Relaxed crystal structures

LuYO2I2 (P4mm), relaxed in r2SCAN+rVV10:
{"group": "P4mm", "cell": {"a": 3.882, "c": 9.179}, "sites": [["Y", "1a", 0, 0, 0.1207], ["Lu", "1b", 0.5, 0.5, 0.8867], ["O", "2c", 0.5, 0, 0.0003], ["I", "1b", 0.5, 0.5, 0.3271], ["I", "1a", 0, 0, 0.6819]]}

LuYO2I2 (P4mm), relaxed in rev-vdW-DF2:
{"group": "P4mm", "cell": {"a": 3.89, "c": 9.174}, "sites": [["Y", "1a", 0, 0, 0.1207], ["Lu", "1b", 0.5, 0.5, 0.8846], ["O", "2c", 0.5, 0, -0.0003], ["I", "1b", 0.5, 0.5, 0.3272], ["I", "1a", 0, 0, 0.6789]]}

Lu2YN2I3 (C2/m), relaxed in r2SCAN+rVV10:
{"group": "C2/m", "cell": {"a": 13.474, "b": 3.895, "c": 9.994, "beta": 128.38}, "sites": [["Y", "2a", 0, 0, 0], ["Lu", "4i", 0.3556, 0, 0.1542], ["N", "4i", 0.1514, 0, 0.9633], ["I", "4i", 0.6443, 0, 0.2931], ["I", "2c", 0, 0, 0.5]]}

Tl3YI6 (R3), relaxed in r2SCAN+rVV10:
{"group": "R3", "cell": {"a": 8.594, "c": 21.011}, "sites": [["Y", "3a", 0, 0, 0], ["Tl", "3a", 0, 0, 0.5109], ["Tl", "3a", 0, 0, 0.3107], ["Tl", "3a", 0, 0, 0.7903], ["I", "9b", 0.2667, 0.3121, 0.0796], ["I", "9b", 0.7235, 0.7142, 0.9122]]}

LuYO2I2 (Pmma), relaxed in r2SCAN+rVV10:
{"group": "Pmma", "cell": {"a": 5.491, "b": 5.492, "c": 9.18}, "sites": [["Y", "2e", 0.25, 0, 0.1203], ["Lu", "2f", 0.25, 0.5, 0.8865], ["O", "4g", 0, 0.2532, 0], ["I", "2f", 0.25, 0.5, 0.3233], ["I", "2e", 0.25, 0, 0.6782]]}

LuYO2I2 (R3m), relaxed in r2SCAN+rVV10:
{"group": "R3m", "cell": {"a": 3.863, "c": 31.785}, "sites": [["Y", "3a", 0, 0, 0.2093], ["Lu", "3a", 0, 0, 0.7893], ["O", "3a", 0, 0, 0.1387], ["O", "3a", 0, 0, 0.8584], ["I", "3a", 0, 0, 0.3893], ["I", "3a", 0, 0, 0.6113]]}
